Computed properties of CrZn12 (Im-3)

CrZn12 was built from CrAl12 (Im-3; itself a constructed crystal) by replacing Al by Zn.

Method
The geometry is from PBEsol (420 eV cutoff) under symmetry constraints. Values from the hybrid HSE06, the machine-learned potential SevenNet-l3i5 and r2SCAN follow a separate relaxation.

Computing times, on virtual CPUs of a shared AMD EPYC server
Method | k-points | One run
PBEsol | 6×6×6 | 56 s on 1 CPU
r2SCAN | 6×6×6 | 44 s on 1 CPU
HSE06 | 6×6×6 | 65 s on 16 CPUs
HSE12s | 6×6×6 | 81 s on 16 CPUs
SevenNet-l3i5 | n/a | under 1 s on 1 CPU
PBEsol+DMFT (w2dynamics) | 6×6×6 | not given
One run is the wall time to compute the 13-atom cell from scratch, at fixed geometry with those k-points, plus any analysis of its bands, orbitals and charges, which differs between methods. DMFT's k-points and times are for primitive cells, which can have fewer atoms, and one run covers its bands and all the iterations of its loop.

PBEsol: This metal's shear constants change too much with the k-mesh or smearing to give. HSE06 tends to make a metal's bands too wide and its moments too large, so a GGA is often nearer to measurement. The density of states is a broadened average over interpolated bands, and can be 20% or more from the value at the Fermi level itself. Bulk CrZn12 was computed with parallel spins. At its relaxed geometry under PBEsol, the lower of two antiparallel starts ends about 155 meV per magnetic atom lower, so the moment, gap and stability given are not the ground state's.

Structure
The crystal is cubic, Im-3 (No. 204), with a = 7.227 Å. Its sites are Zn 24g (0, 0.310, 0.185); Cr 2a (0, 0, 0).

Stability
At 0 K, PBEsol finds no imaginary vibration at the zone centre. In PBEsol it is unstable against its elements.

Properties
Property | Method and value
Formation energy (eV/atom) | PBEsol gives 0.113, SevenNet-l3i5 gives 0.034
Spin moment per atom (μB) | PBEsol gives 0.16, HSE06 gives 0.31, r2SCAN gives 0.27
Volume per atom (Å³) | PBEsol gives 14.52, SevenNet-l3i5 gives 15.37
Bulk modulus (GPa) | PBEsol gives 86, SevenNet-l3i5 gives 66
Density of states within 0.4 eV of E_F (states/eV per atom) | PBEsol gives 0.42, HSE06 gives 0.30, r2SCAN gives 0.34
Highest phonon at Γ (cm⁻¹) | PBEsol gives 255, SevenNet-l3i5 gives 219

It has no band gap in PBEsol, and the states at the Fermi level are mainly Zn p and Cr d. It has none in HSE06 or HSE12s either. Dynamical mean-field theory (PBEsol+DMFT in w2dynamics; U = 4.5 eV and J = 0.7 eV on Cr d) describes the paramagnet at 600 K. Such results depend on U and J. The paramagnet is a bad metal, in which d electrons of Cr scatter too strongly to form quasiparticles, so it has no mass enhancement. It has unscreened d moments of up to 2.1 μB.